Relaxed structures: amorphous Hf58La25Al17 oxide

A learned potential made each cell by melting and quenching, and DFT then relaxed it at 0 K.

A cell of the glass, with its volume free (Al7Hf21La9O66), relaxed in r2SCAN+rVV10:
103
Lattice="11.1094 0 0 0 11.1094 0 0 0 11.1094" pbc="T T T"
O 0.929 3.959 0.14
Hf 6.612 8.949 0.118
O 8.587 8.721 0.194
La 4.052 6.693 0.279
O 6.668 2.666 0.366
Al 9.054 7.021 0.453
La 10.337 2.342 0.638
O 10.893 10.104 0.717
O 1.58 6.457 0.765
O 4.142 0.893 1.117
O 4.843 4.587 1.123
O 2.133 10.324 1.1
O 8.635 0.712 1.192
Hf 1.024 8.457 1.343
O 5.902 7.582 1.416
Al 3.7 9.683 1.57
O 8.739 6.051 1.918
O 3.08 8.08 1.947
Hf 9.255 10.039 1.873
Hf 2.168 1.15 1.987
Hf 1.18 4.765 1.988
O 10.215 8.016 2.031
La 6.39 0.839 2.128
O 2.516 3.16 2.235
O 7.268 9.65 2.292
O 0.303 1.358 2.444
O 10.542 3.919 2.53
Al 3.978 4.058 2.58
La 7.214 4.638 2.938
O 4.753 10.1 2.873
O 3.09 5.535 2.952
Al 9.947 6.633 3.129
O 0.554 6.172 3.443
Hf 5.953 8.421 3.394
O 1.226 8.734 3.434
O 5.128 3.178 3.509
O 9.889 10.606 3.665
O 2.369 0.178 3.782
O 7.605 2.307 3.853
O 6.283 6.501 3.887
Hf 2.539 7.234 3.968
La 10.152 2.221 4.294
O 4.129 8.369 4.494
O 5.517 0.536 4.725
Al 6.02 2.206 4.673
O 9.199 6.405 4.684
Hf 0.472 10.144 4.667
Hf 3.845 10.505 4.955
O 6.953 8.67 5.109
O 1.1 3.317 5.386
O 7.086 4.674 5.366
O 2.321 6.351 5.736
Hf 7.399 6.682 5.674
O 10.67 8.734 5.757
O 0.11 0.715 5.872
O 2.076 9.687 5.882
O 9.545 3.772 6.002
La 0.114 5.365 5.972
O 5.952 2.625 6.333
O 3.298 1.151 6.375
Al 1.909 2.307 6.551
Hf 7.756 3.573 6.917
O 4.349 9.713 6.918
O 5.94 6.738 7.186
O 8.266 7.776 7.3
La 6.639 9.565 7.293
La 3.86 5.786 7.433
O 8.688 1.823 7.529
Hf 10.026 8.661 7.549
O 3.08 3.437 7.557
Hf 10.391 0.777 7.734
Hf 4.643 2.033 7.686
Hf 2.571 9.39 7.771
O 8.055 5.296 7.902
O 8.937 10.357 7.877
O 1.006 1.985 8.103
O 10.799 6.93 8.239
O 0.498 10.047 8.239
O 2.607 7.496 8.421
O 5.545 0.478 8.61
O 6.344 3.118 8.691
O 0.463 4.656 8.725
Al 6.868 6.579 8.823
Hf 9.567 5.186 9.303
O 2.826 10.721 9.29
O 6.383 8.277 9.371
Hf 1.849 3.272 9.56
O 5.513 5.608 9.613
O 2.819 5.152 9.736
Hf 1.164 6.521 9.734
O 10.317 0.736 9.782
La 7.817 1.345 9.752
O 3.965 2.383 9.787
O 9.133 3.437 10
O 8.055 6.325 10.209
Hf 4.429 0.227 10.349
Hf 0.893 10.707 10.264
Hf 5.423 3.739 10.416
O 1.239 8.534 10.388
O 10.464 6.302 10.766
O 1.529 1.48 10.951
O 6.4 10.946 10.97
O 4.443 9.374 11.105

A cell of the glass, with its volume free (Al7Hf21La9O66), relaxed in r2SCAN+rVV10:
103
Lattice="11.2268 0 0 0 11.2268 0 0 0 11.2268" pbc="T T T"
Hf 3.145 9.751 0.27
O 1.343 10.98 0.332
O 6.199 11.102 0.329
Al 6.48 9.382 0.384
O 1.581 8.286 0.75
O 9.411 10.787 0.717
O 7.489 6.841 0.859
O 4.866 8.713 0.856
O 9.974 8.167 1.097
Hf 11.05 9.896 1.227
Hf 5.755 1.522 1.414
O 1.511 3.191 1.448
Hf 3.476 3.817 1.579
La 8.086 4.357 1.626
O 3.374 5.966 1.559
O 3.795 1.81 1.75
O 7.672 1.832 1.848
O 10.248 3.212 1.804
O 5.511 3.808 2.019
O 7.269 9.234 1.983
Al 8.514 7.837 2.172
O 3.265 10.098 2.284
Hf 1.992 7.233 2.423
O 0.644 5.86 2.461
O 10.992 10.959 2.829
La 1.923 0.845 2.857
O 8.764 6.255 2.944
Hf 5.071 9.247 2.88
O 5.759 0.028 3.09
Hf 0.392 3.974 3.052
La 8.621 11.14 3.116
O 3.606 7.764 3.585
O 2.981 4.278 3.653
La 5.073 5.701 3.727
O 9.345 8.781 3.654
O 6.223 7.797 3.849
O 1.032 8.454 3.758
O 0.973 2.494 4.295
O 10.067 4.203 4.264
O 7.148 4.742 4.437
O 3.712 1.618 4.709
Al 10.729 8.338 4.667
Hf 8.943 5.856 4.898
O 4.565 9.656 4.937
O 2.007 10.883 4.884
Hf 5.307 0.374 5.081
Al 3.315 3.305 5.081
Hf 2.565 8.951 5.163
O 6.832 1.653 5.357
O 10.777 6.671 5.477
O 4.805 4.147 5.71
Hf 6.441 8.294 5.731
O 9.533 0.343 5.797
O 6.872 10.294 5.84
La 10.531 2.733 6.009
O 2.312 7.087 5.958
O 8.08 7.363 5.96
Hf 7.025 3.578 6.065
O 0.019 9.142 6.134
O 5.182 6.933 6.44
Hf 2.539 0.814 6.461
O 8.803 4.549 6.45
O 2.422 2.983 6.557
Hf 7.841 0.444 7.007
O 4.549 0.635 6.97
O 0.592 1.074 7.04
Hf 0.926 6.286 7.011
O 2.609 9.787 7.078
Hf 10.768 10.666 7.24
O 8.305 2.355 7.347
Hf 4.713 5.323 7.479
O 0.339 4.349 7.587
O 6.519 4.474 7.768
O 2.735 5.379 8.047
O 9.114 10.81 8.341
O 2.664 1.344 8.49
O 0.898 7.566 8.546
Al 1.923 9.073 8.517
O 6.563 0.551 8.6
O 4.385 3.282 8.615
Hf 2.033 3.448 8.571
La 8.733 4.236 8.871
Hf 4.723 1.218 9.015
O 0.84 10.419 8.998
O 8.67 6.59 9.234
O 5.114 5.996 9.421
O 3.078 8.672 9.764
Al 1.732 0.56 9.889
O 1.094 2.215 10.019
Al 5.347 3.948 10.097
O 6.898 8.735 10.086
O 9.638 2.487 10.192
O 1.078 4.867 10.202
Hf 6.97 6.763 10.204
O 3.547 0.124 10.346
La 8.223 0.713 10.38
La 2.948 6.361 10.394
O 6.963 4.583 10.543
La 10.572 6.897 10.532
O 5.697 2.231 10.63
O 3.751 4.156 10.867
O 9.782 4.939 11.11
Hf 11.156 3.415 11.212

A cell of the glass, with its volume free (Al7Hf21La9O66), relaxed in r2SCAN+rVV10:
103
Lattice="10.9817 0 0 0 10.9817 0 0 0 10.9817" pbc="T T T"
O 4.901 5.376 0.124
O 3.97 0.738 0.322
O 3.24 3.623 0.267
O 2.898 8.982 0.254
Hf 2.046 10.921 0.289
La 7.883 2.029 0.547
O 10.329 3.727 0.452
La 5.439 9.451 0.536
O 8.538 7.071 0.656
La 9.544 9.514 0.716
Hf 6.779 5.793 0.804
Hf 1.338 3.65 0.98
O 1.266 5.793 1.174
O 9.991 0.801 1.323
O 1.708 1.635 1.401
Al 4.405 4.3 1.498
O 5.413 2.833 1.644
Hf 1.624 7.823 1.603
O 6.122 7.485 1.717
O 7.808 4.475 1.851
O 1.524 9.999 2.114
Hf 3.893 1.647 2.219
O 7.189 9.796 2.277
O 10.796 7.973 2.43
La 9.929 5.504 2.479
O 4.638 10.594 2.572
O 3.134 3.646 2.668
O 5.27 5.34 2.73
O 7.431 1.376 2.753
O 3.336 7.904 2.842
Hf 0.095 1.113 2.874
O 0.571 3.511 2.917
Al 7.109 8.224 2.97
Al 6.333 0.129 3.259
Al 4.575 6.783 3.518
Hf 2.89 9.833 3.726
La 6.795 3.35 3.771
O 8.54 7.588 3.761
O 10.077 10.486 3.776
O 2.506 0.858 3.85
O 5.119 1.558 3.981
O 9.748 2.006 3.98
O 1.01 6.02 4.018
Hf 1.985 4.348 4.21
O 5.833 7.972 4.217
Hf 10.376 8.577 4.373
O 8.925 4.688 4.499
O 1.407 8.916 4.733
O 3.566 5.845 4.753
O 6.9 10.466 4.834
Hf 8.807 0.413 5.287
O 4.173 10.039 5.319
Al 5.774 9.277 5.508
O 3.468 3.277 5.626
Hf 3.946 1.194 5.654
O 7.909 2.233 5.65
Hf 9.81 3.255 5.66
La 7.741 6.299 5.717
O 0.816 3.745 5.777
O 10.4 7.239 5.922
O 6.276 4.327 6.048
O 9.489 9.568 6.117
O 10.314 1.331 6.308
O 5.295 6.885 6.346
La 1.724 7.09 6.268
Hf 4.487 5.035 6.464
O 2.323 1.125 6.789
O 6.412 8.969 7.103
O 5.163 1.206 7.207
Hf 2.004 2.986 7.323
Al 9.822 8.288 7.345
O 2.609 5.049 7.449
O 9.258 4.04 7.453
O 8.102 0.359 7.573
O 8.505 7.055 7.601
La 7.174 2.677 7.857
O 3.299 8.279 7.86
O 0.53 8.579 7.91
Hf 5.169 7.695 8.171
La 10.506 0.368 8.325
O 4.961 5.619 8.435
O 0.525 2.479 8.558
O 3.581 2.943 8.669
Hf 7.301 9.998 8.759
O 9.108 8.985 9.003
Hf 4.404 0.993 9.126
O 5.258 10.05 9.205
Hf 10.22 3.806 9.344
Hf 1.956 8.758 9.308
O 2.618 10.776 9.27
O 10.323 5.933 9.449
O 9.013 2.206 9.472
Hf 3.452 4.84 9.592
Hf 8.487 6.809 9.592
O 2.473 6.687 9.715
O 6.583 7.833 9.684
O 6.109 1.78 9.758
O 1.306 4.435 9.926
O 7.624 5.082 9.998
Al 0.867 6.163 10.331
O 0.396 10.355 10.329
O 7.635 10.553 10.681
O 0.563 7.883 10.81
